Relaxed crystal structures

Pt2Bi3 (R-3), relaxed in r2SCAN:
{"group": "R-3", "cell": {"a": 7.172, "c": 17.156}, "sites": [["Pt", "3a", 0, 0, 0], ["Pt", "3b", 0, 0, 0.5], ["Pt", "6c", 0, 0, 0.3367], ["Bi", "18f", 0.3302, 0.0163, 0.2479]]}

Pt2Sb3 (R-3), relaxed in r2SCAN:
{"group": "R-3", "cell": {"a": 6.963, "c": 16.374}, "sites": [["Pt", "3a", 0, 0, 0], ["Pt", "3b", 0, 0, 0.5], ["Pt", "6c", 0, 0, 0.3293], ["Sb", "18f", 0.3338, 0.0167, 0.2469]]}

Pt2In3 (P-3m1), relaxed in r2SCAN:
{"group": "P-3m1", "cell": {"a": 4.572, "c": 11.157}, "sites": [["Pt", "1a", 0, 0, 0], ["Pt", "2d", "1/3", "2/3", 0.8313], ["Pt", "1b", 0, 0, 0.5], ["In", "2d", "1/3", "2/3", 0.0911], ["In", "2c", 0, 0, 0.2585], ["In", "2d", "1/3", "2/3", 0.5805]]}

Pt2In3 (P3m1), relaxed in r2SCAN:
{"group": "P3m1", "cell": {"a": 4.567, "c": 16.768}, "sites": [["Pt", "1a", 0, 0, 0], ["Pt", "1c", "2/3", "1/3", 0.1177], ["Pt", "1a", 0, 0, 0.3366], ["Pt", "1b", "1/3", "2/3", 0.5592], ["Pt", "1a", 0, 0, 0.6695], ["Pt", "1b", "1/3", "2/3", 0.8916], ["In", "1b", "1/3", "2/3", 0.0652], ["In", "1a", 0, 0, 0.1752], ["In", "1c", "2/3", "1/3", 0.2841], ["In", "1b", "1/3", "2/3", 0.3935], ["In", "1a", 0, 0, 0.4981], ["In", "1c", "2/3", "1/3", 0.6127], ["In", "1b", "1/3", "2/3", 0.729], ["In", "1a", 0, 0, 0.8307], ["In", "1c", "2/3", "1/3", 0.9442]]}

Pt7In16 (Fm-3m), no spin, relaxed in r2SCAN:
{"group": "Fm-3m", "cell": {"a": 12.753}, "sites": [["Pt", "4b", 0.5, 0.5, 0.5], ["Pt", "24d", 0, 0.25, 0.25], ["In", "32f", 0.122, 0.122, 0.122], ["In", "32f", 0.3747, 0.3747, 0.3747]]}

Pt2Ga3 (P-3m1), relaxed in r2SCAN:
{"group": "P-3m1", "cell": {"a": 4.258, "c": 10.461}, "sites": [["Pt", "1a", 0, 0, 0], ["Pt", "2d", "1/3", "2/3", 0.8317], ["Pt", "1b", 0, 0, 0.5], ["Ga", "2d", "1/3", "2/3", 0.0992], ["Ga", "2c", 0, 0, 0.263], ["Ga", "2d", "1/3", "2/3", 0.5805]]}

Pt2In3 (P-3m1), relaxed in r2SCAN:
{"group": "P-3m1", "cell": {"a": 4.567, "c": 22.349}, "sites": [["Pt", "1a", 0, 0, 0], ["Pt", "2d", "1/3", "2/3", 0.9161], ["Pt", "2c", 0, 0, 0.2501], ["Pt", "2d", "1/3", "2/3", 0.6669], ["Pt", "1b", 0, 0, 0.5], ["In", "2d", "1/3", "2/3", 0.0456], ["In", "2c", 0, 0, 0.1291], ["In", "2d", "1/3", "2/3", 0.794], ["In", "2d", "1/3", "2/3", 0.2932], ["In", "2c", 0, 0, 0.379], ["In", "2d", "1/3", "2/3", 0.5421]]}
